Relaxed structures from a DFT study of an O vacancy near the interface of amorphous Al2O3 on amorphous In3GaZn2O8

They can include metastable forms and reference structures, such as a clean host or a free molecule. Learned potentials proposed many of the starting structures, and made any amorphous part.

A periodic cell (Al52Ga10In30O157Zn20, charge +2), relaxed in r2SCAN:
269
Lattice="11 0 0 0 11 0 0 0 26.1985" pbc="T T T"
O 7.532 9.457 0.249
O 0.355 10.136 0.196
In 8.303 3.48 0.329
In 2.539 3.801 0.56
O 5.603 7.142 0.628
Zn 6.84 0.212 0.718
Zn 3.555 0.427 0.738
O 9.294 5.127 1.023
Ga 5.76 5.253 1.047
In 9.406 9.128 1.045
In 3.523 7.473 1.067
O 6.002 3.188 1.176
O 1.37 7.786 1.171
O 3.873 5.237 1.397
In 0.113 6.106 1.401
Zn 10.971 2.642 1.566
O 3.292 9.751 1.694
O 9.126 2.257 1.825
O 3.318 2.13 1.898
Zn 1.362 9.723 1.909
O 1.039 4.114 2.271
O 5.869 0.173 2.405
O 9.457 7.503 2.401
O 0.852 0.961 2.454
O 8.889 10.482 2.592
Zn 8.489 5.701 2.69
In 5.324 2.159 2.826
O 6.558 5.648 2.768
O 3.939 7.324 3.15
Ga 10.395 0.22 3.329
Ga 2.309 1.654 3.4
Zn 4.076 5.253 3.375
In 4.231 9.523 3.541
Zn 8.775 2.701 3.643
O 0.276 9.556 3.599
O 0.557 6.633 3.704
In 7.298 10.668 3.974
O 9.409 4.487 4.067
Ga 10.163 7.841 4.119
O 3.482 0.449 4.236
O 7.057 1.849 4.211
O 4.729 3.63 4.203
O 6.09 9.014 4.208
In 0.647 4.542 4.314
Zn 2.329 7.189 4.305
In 6.417 6.967 4.514
O 9.958 1.371 4.644
O 1.743 2.659 4.839
O 2.672 5.346 4.821
O 8.504 7.336 5.014
O 2.947 8.802 5.215
Zn 1.184 9.602 5.346
In 6.253 3.154 5.652
O 6.917 5.148 5.697
O 10.715 8.385 5.923
O 7.98 10.422 6.004
Zn 3.77 0.491 6.127
In 8.998 5.032 6.109
In 3.187 3.921 6.166
O 5.198 7.017 6.249
O 0.132 4.982 6.304
In 9.108 1.137 6.529
Zn 1.132 1.694 6.455
O 4.551 2.252 6.511
O 8.061 3.005 6.763
In 8.766 8.47 6.916
O 1.462 10.769 6.851
Zn 0.348 6.737 7.03
In 3.918 8.319 7.109
Zn 5.937 5.654 7.362
O 4.535 10.348 7.428
O 10.609 2.114 7.456
O 9.358 6.505 7.648
O 2.166 2.861 7.679
O 1.792 7.856 7.792
O 4.283 4.681 7.982
In 6.529 10.722 8.091
O 7.178 8.708 8.226
Ga 0.969 9.562 8.186
O 8.407 0.616 8.451
In 4.045 2.542 8.648
O 5.999 1.724 8.815
O 10.214 9.231 8.761
In 7.788 2.843 8.902
O 6.868 4.894 8.917
In 0.414 3.09 9.086
O 4.315 8.138 9.22
Zn 8.679 5.67 9.279
O 9.475 3.909 9.678
Zn 2.334 7.54 9.761
O 1.804 9.706 9.83
O 3.274 1.066 9.893
In 3.951 10.121 9.922
In 4.881 5.193 10.039
In 9.315 0.134 10.237
In 6.663 8.282 10.224
O 6.063 10.341 10.235
O 10.89 1.417 10.338
O 1.898 3.787 10.344
Ga 10.236 8.115 10.32
O 8.596 7.234 10.465
Zn 1.522 0.502 10.633
O 0.597 6.946 10.556
O 4.671 3.224 10.658
Zn 5.977 1.561 10.887
O 7.966 1.714 10.879
O 3.26 6.317 10.991
O 6.051 6.473 11.181
O 9.896 9.556 11.514
Ga 3.043 2.813 11.556
In 1.47 5.356 11.816
In 9.268 2.966 11.87
O 3.744 9.528 12.013
Zn 7.982 6.345 12.159
O 2.138 1.351 12.277
In 4.505 7.449 12.302
O 10.887 4.04 12.376
O 6.294 8.633 12.535
O 7.957 4.508 12.561
O 5.289 1.265 12.665
O 2.96 4.153 12.809
Zn 5.479 10.379 12.817
O 10.041 1.402 13.254
Ga 9.939 8.998 13.298
O 8.709 7.601 13.471
Ga 0.865 1.459 13.571
In 2.46 9.464 13.64
O 0.632 8.386 13.707
O 0.936 5.691 13.983
O 3.427 7.532 13.994
Al 10.98 4.253 14.111
Ga 5.887 2.092 14.169
O 5.692 3.931 14.219
Al 7.544 4.226 14.26
O 7.709 2.418 14.423
Zn 3.852 4.511 14.377
In 7.131 8.499 14.543
O 1.332 10.971 14.543
O 6.314 10.418 14.64
O 0.939 2.904 14.702
O 9.414 9.949 14.805
O 9.444 4.531 14.942
Al 0.751 7.103 14.936
In 9.15 1.097 15.19
O 7.287 5.73 15.313
O 3.058 9.394 15.7
O 10.204 7.268 15.832
O 5.241 1.582 15.882
O 4.053 5.785 15.904
Al 8.979 5.971 15.92
Al 3.645 7.648 15.852
O 5.624 7.697 15.906
O 1.921 6.899 16.206
Al 6.13 0.068 16.251
O 3.007 3.542 16.254
Al 9.759 8.974 16.295
Al 1.818 10.54 16.253
Al 5.78 5.864 16.368
Al 1.219 2.661 16.466
O 8.072 8.49 16.593
O 10.383 2.084 16.661
Al 2.374 5.207 16.684
O 7.809 0.412 16.757
O 2.043 1.162 16.859
Al 4.541 2.879 16.922
O 0.28 9.736 16.919
O 0.64 4.326 17.033
O 5.746 4.187 17.19
Al 9.775 3.58 17.418
O 5.488 9.867 17.372
O 8.883 5.155 17.486
Al 6.535 8.3 17.465
O 8.038 2.883 17.831
O 3.855 7.776 17.843
O 6.621 6.429 17.94
Al 7.267 4.46 18.096
O 2.58 10.275 18.197
Al 7.903 1.222 18.326
Al 4.083 9.431 18.333
O 4.198 2.038 18.414
O 2.541 5.322 18.436
Al 2.529 1.152 18.687
Al 0.822 9.634 18.659
O 1.415 2.589 18.808
Al 2.704 6.986 18.924
Al 1.105 4.39 19.077
O 6.461 0.615 19.174
O 10.177 3.51 19.211
O 1.317 8.015 19.151
O 6.818 8.579 19.226
O 10.142 9.108 19.271
O 9.315 0.892 19.354
Al 10.874 1.866 19.537
O 0.025 5.761 19.477
O 0.775 0.221 19.555
Al 7.206 6.847 19.663
Al 5.049 1.565 19.924
O 7.491 4.763 19.855
Al 10.656 7.458 19.912
Al 9.418 5.064 19.997
O 8.91 6.835 20.04
O 4.522 9.398 20.131
Al 6.372 10.021 20.286
Al 9.464 10.368 20.262
O 3.345 0.904 20.376
O 3.429 6.816 20.519
O 5.922 6.432 20.844
O 5.874 2.877 20.913
O 1.839 4.332 20.878
O 7.959 10.229 21.083
O 0.418 1.923 21.279
Al 6.103 4.684 21.274
Al 4.813 7.804 21.264
Al 0.929 0.209 21.445
O 5.543 0.395 21.403
Al 3.77 10.512 21.477
Al 2.944 5.523 21.604
O 0.144 7.444 21.629
O 2.06 9.855 21.555
O 9.762 4.692 21.711
O 10.394 10.42 21.743
O 6.156 8.801 21.962
Al 1.382 3.111 22.066
Al 6.42 1.746 22.23
O 4.358 4.606 22.184
Al 1.698 8.172 22.382
Al 0.155 5.773 22.533
O 3.626 8.297 22.568
Al 7.567 9.524 22.648
O 8.116 2.171 22.664
O 7.148 4.805 22.794
O 1.926 6.338 22.782
Al 8.706 3.9 22.886
O 2.772 2.41 22.962
O 0.686 4.076 23.302
O 3.931 10.916 23.314
Al 10.471 10.018 23.442
O 0.967 0.437 23.46
Al 4.125 3.423 23.486
O 8.999 8.88 23.481
O 7.03 10.994 23.636
O 5.573 2.398 23.666
Al 2.606 0.892 23.879
O 0.75 8.816 23.866
O 10.141 5.949 23.982
O 5.025 6.43 24.104
Al 8.342 1.245 24.206
Al 6.562 5.718 24.22
Al 4.128 7.881 24.186
Al 5.364 10.762 24.339
Al 9.308 7.38 24.445
O 9.25 3.525 24.548
O 9.778 0.304 24.583
O 7.596 7.06 24.83
O 5.364 9.066 24.818
Al 10.94 4.152 24.878
O 4.004 3.422 25.272
O 2.816 8.055 25.341
Al 0.451 0.749 25.361
O 2.277 0.822 25.573
O 7.433 1.761 25.644
Al 5.671 2.623 25.58
O 6.57 4.557 25.568
Al 1.028 8.445 25.618
O 5.147 0.77 25.802
O 0.294 2.498 25.828
Al 6.551 8.165 25.788
O 10.271 7.812 25.859
O 1.041 5.067 25.956

A periodic cell (Al52Ga10In30O157Zn20, charge +2), relaxed in HSE06:
269
Lattice="11 0 0 0 11 0 0 0 26.1985" pbc="T T T"
O 0.338 10.113 0.2
In 8.3 3.503 0.305
O 7.492 9.448 0.266
In 2.555 3.763 0.624
O 5.553 7.131 0.611
Zn 3.541 0.388 0.746
Zn 6.838 0.187 0.831
O 9.247 5.17 1.015
Ga 5.737 5.252 1.049
In 3.477 7.453 1.056
In 9.337 9.117 1.117
O 5.967 3.182 1.165
O 1.323 7.743 1.164
O 3.859 5.211 1.414
In 0.085 6.052 1.385
Zn 0.021 2.486 1.574
O 9.15 2.288 1.736
O 3.249 9.709 1.7
O 3.295 2.058 1.942
Zn 1.313 9.74 1.932
O 1.035 4.006 2.281
O 5.814 0.129 2.501
O 9.376 7.52 2.461
O 0.838 0.837 2.552
O 8.807 10.53 2.606
Zn 8.452 5.716 2.684
In 5.333 2.148 2.811
O 6.511 5.644 2.789
O 3.921 7.294 3.113
Ga 10.304 0.155 3.449
Zn 4.114 5.212 3.396
Ga 2.317 1.551 3.466
In 4.296 9.505 3.477
Zn 8.813 2.733 3.55
O 0.508 6.528 3.618
O 0.198 9.483 3.635
O 9.399 4.514 4.046
O 7.116 1.94 4.056
Zn 2.269 7.132 4.144
Ga 10.165 7.776 4.14
O 4.709 3.555 4.234
O 6.127 8.912 4.162
In 7.245 10.675 4.207
O 3.466 0.341 4.312
In 0.622 4.46 4.303
O 10.009 1.502 4.619
In 6.454 6.923 4.574
O 2.655 5.333 4.831
O 1.762 2.6 4.882
O 8.546 7.186 5.101
O 2.9 8.721 5.111
Zn 1.159 9.559 5.338
In 6.295 2.974 5.648
O 6.841 5.058 5.725
O 8.785 10.181 5.676
O 10.867 8.154 5.945
Zn 4.316 0.476 6.044
O 6.242 0.293 6.062
In 3.156 3.873 6.125
In 8.957 5.053 6.061
O 0.087 4.861 6.301
O 5.342 7.129 6.417
In 9.143 1.091 6.477
Zn 1.221 1.597 6.519
O 4.521 2.347 6.608
O 8.11 2.982 6.772
In 3.792 8.274 6.909
In 8.891 8.443 6.917
O 1.448 10.651 6.869
Zn 0.383 6.595 7.029
Zn 5.916 5.564 7.376
O 10.677 1.804 7.582
O 2.125 2.912 7.723
O 9.375 6.458 7.701
O 1.91 7.775 7.913
O 4.333 10.057 7.852
O 4.201 4.747 7.998
In 6.454 10.699 8.074
Ga 1.054 9.525 8.222
O 8.327 0.629 8.384
O 7.451 8.856 8.379
In 4.005 2.606 8.67
O 10.319 9.217 8.833
O 5.904 1.69 8.945
In 7.741 2.779 8.87
O 6.819 4.82 8.996
In 0.366 3.034 9.06
Zn 8.638 5.591 9.273
O 9.447 3.827 9.672
Zn 2.092 7.514 9.876
O 1.92 9.652 9.879
O 3.176 1.196 9.985
In 4.817 5.25 9.975
In 3.972 10.299 9.986
In 9.306 0.133 10.104
O 5.327 7.208 10.232
O 6.028 10.28 10.337
O 10.847 1.399 10.436
Ga 10.165 8.117 10.356
In 6.978 8.376 10.391
O 1.706 3.763 10.45
O 8.638 7.066 10.606
Zn 1.468 0.476 10.71
O 4.598 3.336 10.681
O 0.463 6.936 10.719
Zn 5.983 1.68 10.948
O 7.974 1.678 10.866
O 3.101 6.341 11.007
Ga 2.963 2.802 11.526
O 9.741 9.559 11.515
In 9.267 2.918 11.861
In 1.42 5.334 11.897
O 3.767 9.594 12.032
In 4.427 7.534 12.167
O 2.112 1.337 12.333
O 10.554 4.422 12.437
Zn 8.874 6.046 12.374
O 7.869 4.461 12.549
O 6.324 8.412 12.533
O 5.358 1.222 12.688
O 2.892 4.113 12.825
Zn 5.591 10.314 12.788
O 10.06 1.497 13.309
Ga 9.971 9.053 13.327
O 8.84 7.59 13.523
Ga 0.878 1.45 13.65
O 0.659 8.399 13.717
In 2.5 9.471 13.688
O 3.495 7.564 13.96
O 0.957 5.685 14.065
Ga 5.88 2.086 14.19
O 5.658 3.914 14.238
Al 10.923 4.298 14.184
Al 7.498 4.231 14.269
Zn 3.809 4.472 14.386
O 7.689 2.427 14.469
In 7.107 8.31 14.53
O 6.353 10.277 14.62
O 1.345 10.953 14.58
O 0.915 2.946 14.702
O 9.457 9.988 14.833
O 9.383 4.585 14.965
Al 0.749 7.125 14.972
In 9.134 1.117 15.219
O 7.253 5.76 15.307
O 3.069 9.384 15.719
O 5.237 1.519 15.872
O 4.032 5.768 15.899
O 10.216 7.268 15.879
Al 3.653 7.634 15.853
O 5.605 7.662 15.929
Al 8.94 6.013 15.976
O 1.938 6.915 16.213
Al 6.144 10.995 16.21
O 3.003 3.529 16.259
Al 9.753 8.976 16.307
Al 1.826 10.524 16.298
Al 5.748 5.834 16.39
Al 1.209 2.673 16.492
O 8.069 8.414 16.566
O 10.37 2.108 16.651
Al 2.361 5.207 16.691
O 7.801 0.388 16.752
O 2.025 1.163 16.864
Al 4.534 2.835 16.921
O 0.278 9.725 16.937
O 0.631 4.338 17.023
O 5.74 4.152 17.182
Al 9.756 3.576 17.447
O 5.496 9.835 17.363
O 8.855 5.141 17.504
Al 6.526 8.265 17.472
O 8.027 2.865 17.846
O 6.601 6.394 17.95
O 3.855 7.763 17.855
Al 7.247 4.438 18.117
O 2.579 10.268 18.184
Al 7.886 1.201 18.329
Al 4.085 9.419 18.331
O 4.192 2.017 18.419
O 2.526 5.32 18.439
Al 2.518 1.144 18.701
Al 0.815 9.623 18.676
O 1.399 2.589 18.791
Al 2.701 6.979 18.938
Al 1.101 4.388 19.099
O 6.45 0.595 19.171
O 10.17 3.499 19.22
O 1.312 8.005 19.155
O 6.806 8.549 19.224
O 9.316 0.873 19.336
O 10.137 9.098 19.272
Al 10.869 1.855 19.543
O 0.012 5.75 19.479
O 0.783 0.218 19.554
Al 7.191 6.817 19.681
Al 5.047 1.547 19.938
O 7.476 4.756 19.868
Al 10.649 7.446 19.917
Al 9.408 5.055 20.013
O 8.9 6.821 20.034
O 4.51 9.389 20.124
Al 6.356 9.999 20.289
Al 9.455 10.357 20.26
O 3.341 0.892 20.377
O 3.424 6.795 20.53
O 5.866 2.864 20.932
O 1.838 4.32 20.881
O 5.912 6.415 20.864
O 7.948 10.218 21.071
O 0.422 1.917 21.273
Al 6.086 4.667 21.312
Al 4.798 7.789 21.276
O 5.539 0.388 21.397
Al 0.923 0.202 21.464
Al 3.766 10.5 21.48
Al 2.929 5.515 21.627
O 0.139 7.444 21.624
O 2.054 9.847 21.556
O 9.756 4.672 21.712
O 10.385 10.415 21.733
O 6.138 8.805 21.94
Al 1.368 3.11 22.074
O 4.338 4.588 22.209
Al 6.413 1.731 22.255
Al 1.677 8.168 22.392
Al 0.119 5.783 22.56
O 3.607 8.29 22.569
Al 7.538 9.535 22.642
O 8.1 2.189 22.698
O 7.137 4.805 22.822
O 1.899 6.332 22.788
Al 8.711 3.926 22.924
O 2.751 2.41 22.98
O 0.667 4.076 23.308
O 3.937 10.917 23.305
O 0.967 0.426 23.438
Al 10.431 9.993 23.428
Al 4.11 3.406 23.515
O 8.959 8.885 23.466
O 7.009 0.005 23.623
O 5.548 2.374 23.684
Al 2.603 0.874 23.87
O 10.045 5.986 23.93
O 0.714 8.808 23.871
O 4.996 6.431 24.09
Al 8.332 1.244 24.225
Al 6.534 5.731 24.235
Al 4.096 7.879 24.195
Al 5.355 10.769 24.358
Al 9.258 7.401 24.459
O 9.771 0.288 24.557
O 9.283 3.499 24.567
O 7.548 7.085 24.829
O 5.333 9.068 24.814
Al 10.998 3.99 24.912
Al 0.459 0.669 25.339
O 3.987 3.387 25.298
O 2.775 8.038 25.34
O 2.283 0.731 25.552
Al 5.66 2.584 25.601
O 6.565 4.579 25.586
Al 0.975 8.445 25.636
O 7.418 1.762 25.653
O 5.152 0.743 25.838
O 0.333 2.4 25.819
Al 6.508 8.171 25.797
O 10.207 7.841 25.876
O 1.024 4.972 25.982

A periodic cell (Al52Ga10In30O157Zn20, charge +2), relaxed in HSE06:
269
Lattice="11 0 0 0 11 0 0 0 26.1985" pbc="T T T"
O 0.287 10.044 0.206
O 7.498 9.443 0.252
In 8.251 3.477 0.371
In 2.556 3.74 0.641
O 5.533 7.148 0.624
Zn 3.547 0.35 0.738
Zn 6.857 0.186 0.812
O 9.219 5.134 1.021
Ga 5.724 5.262 1.041
In 3.46 7.437 1.06
O 1.301 7.693 1.147
In 9.34 9.073 1.074
O 5.969 3.163 1.169
O 3.852 5.194 1.417
In 0.061 6.007 1.361
Zn 0.032 2.432 1.597
O 9.164 2.239 1.749
O 3.232 9.672 1.701
O 3.284 2.019 1.94
Zn 1.3 9.691 1.93
O 1.038 3.972 2.27
O 9.376 7.482 2.419
O 5.809 0.094 2.477
O 0.843 0.794 2.566
O 8.796 10.48 2.597
Zn 8.446 5.684 2.703
In 5.322 2.113 2.807
O 6.503 5.624 2.771
O 3.929 7.258 3.117
Ga 10.291 0.112 3.434
Zn 4.11 5.165 3.406
Ga 2.325 1.51 3.484
In 4.286 9.487 3.474
Zn 8.819 2.682 3.568
O 0.495 6.485 3.595
O 0.179 9.438 3.608
O 7.113 1.899 4.029
O 9.406 4.465 4.03
Zn 2.254 7.097 4.111
Ga 10.146 7.738 4.106
O 4.694 3.504 4.246
O 6.096 8.905 4.219
In 7.236 10.654 4.197
O 3.505 0.33 4.318
In 0.625 4.428 4.295
In 6.419 6.885 4.542
O 9.999 1.434 4.635
O 2.647 5.307 4.838
O 1.751 2.57 4.89
O 8.511 7.126 5.049
O 2.849 8.704 5.063
Zn 1.109 9.524 5.331
In 6.285 2.845 5.676
O 6.842 4.965 5.674
O 8.744 10.124 5.689
O 10.814 8.117 5.9
In 8.942 4.984 6.044
Zn 4.288 0.401 6.099
O 6.264 0.352 6.081
In 3.158 3.839 6.126
O 0.078 4.818 6.286
O 5.268 7.023 6.347
In 9.152 1.015 6.503
Zn 1.185 1.611 6.548
O 4.481 2.296 6.627
O 8.119 2.911 6.775
In 3.749 8.207 6.844
O 1.355 10.654 6.836
In 8.839 8.364 6.882
Zn 0.37 6.569 6.978
Zn 5.906 5.471 7.291
O 10.643 1.807 7.633
O 9.385 6.413 7.654
O 4.293 10.014 7.731
O 2.108 2.924 7.752
O 1.843 7.783 7.833
O 4.259 4.702 8.04
In 6.446 10.633 8.062
Ga 1.023 9.54 8.213
O 7.328 8.682 8.305
O 8.337 0.518 8.409
In 4.023 2.604 8.688
In 7.809 2.728 8.875
O 6.904 4.817 8.912
O 10.303 9.199 8.86
O 5.949 1.702 8.972
In 0.377 3.07 9.082
Zn 8.704 5.588 9.26
O 9.468 3.828 9.709
Zn 2.192 7.499 9.772
O 3.247 1.104 9.881
O 1.86 9.67 9.87
In 3.912 10.174 9.925
In 5.073 5.263 9.991
In 9.396 0.11 10.107
O 5.951 10.105 10.154
O 3.941 7.089 10.266
O 1.714 4.004 10.406
Ga 10.268 8.131 10.406
In 6.956 8.287 10.362
O 10.901 1.417 10.461
O 8.74 7.108 10.543
Zn 1.59 0.625 10.724
O 4.588 3.371 10.694
O 0.649 6.995 10.769
O 7.996 1.63 10.874
Zn 5.958 1.714 10.946
O 6.229 6.452 11.29
Ga 2.951 3.139 11.567
O 9.822 9.554 11.551
In 9.262 2.817 11.947
In 1.131 5.363 11.971
O 3.759 9.599 12.05
In 4.623 7.54 12.229
O 2.171 1.65 12.317
Zn 8.05 6.252 12.27
O 6.384 8.71 12.538
O 10.822 3.897 12.582
O 3.026 4.674 12.634
O 5.365 1.291 12.689
O 8.055 4.426 12.708
Zn 5.493 10.414 12.853
Ga 9.919 9.008 13.345
O 10.086 1.359 13.382
O 8.707 7.596 13.53
Ga 0.919 1.489 13.643
In 2.469 9.359 13.645
O 0.608 8.359 13.755
O 3.527 7.463 13.913
O 0.713 5.684 14.052
Ga 5.88 2.071 14.24
O 5.686 3.912 14.237
Al 10.912 4.167 14.324
Zn 3.948 4.74 14.259
Al 7.542 4.166 14.374
O 7.697 2.371 14.51
O 1.436 10.949 14.493
In 7.14 8.52 14.592
O 6.281 10.406 14.694
O 1.004 2.896 14.804
O 9.392 9.923 14.864
Al 0.675 7.097 15.012
O 9.418 4.415 15.235
In 9.164 1.071 15.274
O 7.292 5.684 15.388
O 3.061 9.32 15.672
O 5.235 1.568 15.932
O 4.069 5.765 15.919
O 10.172 7.253 15.94
Al 3.669 7.609 15.852
O 5.632 7.67 15.914
Al 8.936 5.976 16.074
O 1.948 6.855 16.15
Al 1.856 10.505 16.234
Al 6.121 0.055 16.309
O 3.003 3.531 16.335
Al 5.78 5.845 16.428
Al 9.739 8.969 16.369
Al 1.264 2.645 16.595
O 8.053 8.456 16.63
O 10.404 2.052 16.713
Al 2.372 5.178 16.704
O 7.808 0.38 16.794
O 2.084 1.113 16.849
O 0.303 9.716 16.891
Al 4.523 2.868 16.968
O 0.624 4.348 17.003
O 5.736 4.17 17.232
Al 9.768 3.598 17.358
O 5.473 9.83 17.393
Al 6.514 8.273 17.501
O 8.865 5.176 17.641
O 8.037 2.878 17.813
O 3.842 7.738 17.851
O 6.591 6.422 17.974
Al 7.243 4.424 18.156
O 2.59 10.234 18.175
Al 7.895 1.226 18.347
O 2.513 5.318 18.448
Al 4.078 9.386 18.36
O 4.194 2.018 18.451
Al 0.83 9.624 18.639
Al 2.534 1.111 18.693
O 1.417 2.581 18.712
Al 2.688 6.969 18.954
Al 1.073 4.385 19.085
O 1.306 8.01 19.143
O 6.447 0.617 19.166
O 10.206 3.504 19.161
O 10.127 9.107 19.212
O 9.317 0.88 19.342
O 6.784 8.556 19.253
O 0.017 5.773 19.449
O 0.794 0.217 19.508
Al 10.871 1.852 19.485
Al 7.178 6.826 19.706
O 7.453 4.755 19.891
Al 9.403 5.061 19.923
Al 10.634 7.457 19.896
Al 5.046 1.558 19.968
O 8.892 6.832 20.02
O 4.495 9.376 20.141
Al 9.443 10.349 20.235
Al 6.344 10.012 20.297
O 3.321 0.887 20.387
O 3.404 6.79 20.546
O 1.815 4.306 20.877
O 5.899 6.417 20.889
O 5.86 2.861 20.966
O 7.943 10.222 21.061
O 0.435 1.904 21.22
Al 6.091 4.661 21.334
Al 4.788 7.787 21.3
Al 0.928 0.192 21.424
O 5.535 0.392 21.386
O 2.05 9.831 21.54
Al 3.759 10.5 21.476
O 9.784 4.651 21.612
Al 2.902 5.502 21.634
O 0.108 7.455 21.608
O 10.391 10.395 21.695
O 6.12 8.825 21.965
Al 1.334 3.097 22.067
O 4.316 4.59 22.228
Al 6.455 1.715 22.291
Al 1.655 8.156 22.38
Al 0.055 5.765 22.498
O 3.576 8.262 22.583
Al 7.52 9.585 22.648
O 8.118 2.286 22.685
O 7.135 4.846 22.841
O 1.829 6.301 22.779
O 2.714 2.413 23.004
Al 8.777 4.085 22.962
O 0.583 4.037 23.306
O 3.935 10.918 23.288
O 0.955 0.415 23.407
Al 10.412 9.996 23.396
Al 4.095 3.393 23.519
O 8.936 8.898 23.458
O 6.999 0.082 23.577
O 5.537 2.375 23.695
O 9.783 5.893 23.755
Al 2.587 0.849 23.857
O 0.692 8.801 23.856
O 4.962 6.436 24.123
Al 8.452 1.444 24.236
Al 6.503 5.743 24.247
Al 4.084 7.896 24.207
Al 5.365 10.797 24.335
Al 9.199 7.378 24.402
O 9.776 0.301 24.541
O 9.291 3.361 24.593
O 7.507 7.1 24.838
O 5.32 9.093 24.813
Al 0.027 3.816 24.936
Al 0.462 0.583 25.336
O 3.968 3.366 25.308
O 2.753 8.025 25.342
O 2.278 0.601 25.532
Al 5.648 2.568 25.6
O 6.551 4.588 25.598
Al 0.955 8.395 25.614
O 7.415 1.764 25.657
O 5.147 0.741 25.836
O 0.381 2.299 25.848
O 10.204 7.745 25.808
Al 6.482 8.187 25.801
O 0.982 4.898 25.961
